Relaxed surfaces of AgCd2AlSe4 (I-42m)

Miller indices refer to the conventional cell with roughly a = 6.1 Å, c = 11.8 Å. A slab's termination, or an adsorbate's site, needn't be the most stable one. Unless it was free, the lattice is the bulk crystal's, which may come from another functional.

A (101) slab (3 Ag, 3 Al, 6 Cd and 12 Se atoms), relaxed in r2SCAN+rVV10 with the first 10 atoms held:
24
Lattice="6.0501 0 0 -3.0251 6.4928 0 0 0 29.647" pbc="T T F"
Ag 3.025 3.674 11.74
Se 4.648 1.735 12.553
Cd 0 6.216 13.079
Se 1.402 4.101 13.799
Al 0 2.265 14.417
Se 1.402 0.428 15.035
Cd 3.025 4.806 15.755
Se 4.648 2.794 16.281
Ag 3.025 0.855 17.094
Se 1.623 5.409 17.907
Se -1.466 4.675 7.216
Se 4.419 0.379 8.321
Cd 3.363 2.757 8.309
Al -0.082 5.125 9.013
Se 1.275 3.254 9.809
Cd -0.057 1.024 10.263
Se -1.416 5.625 11.002
Cd 0.036 3.383 18.325
Se 1.346 1.196 19.158
Al 3.01 5.817 19.8
Se -1.726 3.869 20.333
Cd 3.381 1.422 20.672
Ag 0.209 4.912 21.439
Se 2.072 6.451 21.925
